Relaxed point defects in BaMgBiF (P4/nmm)

Each is one defect in a periodic cell, named by the atoms that it adds and removes. Nearby atoms may have rearranged, and its site needn't be the most stable one. Unless it was free, the lattice is the bulk crystal's, which may come from another functional.

Rb in place of one Ba atom (Ba23Bi24F24Mg24Rb, charge -1), relaxed in r2SCAN+rVV10:
96
Lattice="9.3115 -4.6557 -9.7481 9.3115 4.6557 9.7481 4.6557 -9.3115 9.7481" pbc="T T T"
Rb 10.477 -3.489 -6.138
F 10.474 -5.978 -4.777
F 7.988 -3.493 -4.78
F 12.963 -3.492 -4.776
Ba 8.154 -5.814 -3.582
Ba 12.793 -5.815 -3.575
Bi 10.466 -8.15 -1.788
Bi 5.819 -3.497 -1.788
Bi 10.474 -3.49 -1.792
Bi 15.132 -3.499 -1.787
Mg 10.481 -10.465 0.021
Mg 15.132 -10.479 0.047
Mg 12.79 -8.152 0.018
Mg 8.148 -8.147 0.011
Mg 5.819 -5.817 0.006
Mg 10.475 -5.816 -0.001
Mg 15.133 -5.82 0.007
Mg 3.504 -3.485 0.023
Mg 8.15 -3.489 0.004
Mg 12.8 -3.487 0.003
Mg 17.448 -3.483 0.023
Mg 5.813 -1.174 0.018
Mg 10.475 -1.163 0.005
Mg 15.138 -1.174 0.016
Mg 12.805 -12.801 0.05
Mg 1.164 -1.158 0.05
Bi 12.794 -10.459 1.821
Bi 8.146 -5.818 1.812
Bi 12.8 -5.809 1.807
Bi 17.465 -5.822 1.807
Bi 3.504 -1.175 1.824
Bi 8.154 -1.163 1.813
Bi 12.798 -1.16 1.81
Bi 17.448 -1.171 1.822
Ba 10.473 -8.138 3.55
Ba 15.134 -8.138 3.547
Ba 15.128 -3.491 3.546
Ba 15.125 1.171 3.549
Ba 5.826 -3.493 3.554
Ba 10.476 -3.487 3.555
Ba 19.79 -3.497 3.551
Ba 5.828 1.17 3.556
Ba 10.477 1.172 3.558
F 10.45 -10.454 4.882
F 8.148 -8.146 4.891
F 12.793 -8.127 4.876
F 17.476 -8.13 4.88
F 5.821 -5.82 4.894
F 10.467 -5.811 4.889
F 15.126 -5.811 4.888
F 19.791 -5.819 4.895
F 3.509 -3.524 4.882
F 8.154 -3.5 4.89
F 12.801 -3.496 4.883
F 17.446 -3.521 4.874
F 5.841 -1.175 4.881
F 10.472 -1.158 4.886
F 15.103 -1.174 4.875
F 8.161 1.163 4.892
F 12.797 1.166 4.889
F 15.136 -10.312 4.968
Ba 8.145 -10.475 6.227
Ba 12.814 -10.487 6.17
Ba 17.45 -10.487 6.178
Ba 3.493 -5.825 6.231
Ba 8.145 -5.824 6.23
Ba 12.8 -5.823 6.216
Ba 17.459 -5.823 6.218
Ba 8.147 -1.167 6.221
Ba 12.801 -1.164 6.215
Bi 10.485 -3.484 7.948
Bi 5.82 -8.149 7.981
Bi 10.476 -8.148 7.969
Bi 15.131 -8.137 7.97
Bi 19.786 -8.149 7.972
Bi 5.818 -3.497 7.968
Bi 15.132 -3.49 7.956
Bi 10.477 1.17 7.972
Mg 8.146 -8.148 9.798
Mg 12.804 -8.145 9.763
Mg 17.459 -8.143 9.763
Mg 10.471 -5.81 9.763
Mg 15.131 -5.816 9.763
Mg 8.157 -3.498 9.764
Mg 12.807 -3.493 9.758
Mg 10.477 -1.16 9.756
Bi 8.165 -5.805 11.565
Bi 12.807 -5.813 11.563
Bi 17.452 -5.812 11.566
Bi 12.805 -1.175 11.561
Ba 10.484 -3.485 13.306
Ba 15.135 -3.487 13.308
F 10.5 -5.8 14.636
F 15.129 -5.811 14.642
F 12.816 -3.494 14.642
Ba 12.805 -5.82 15.98
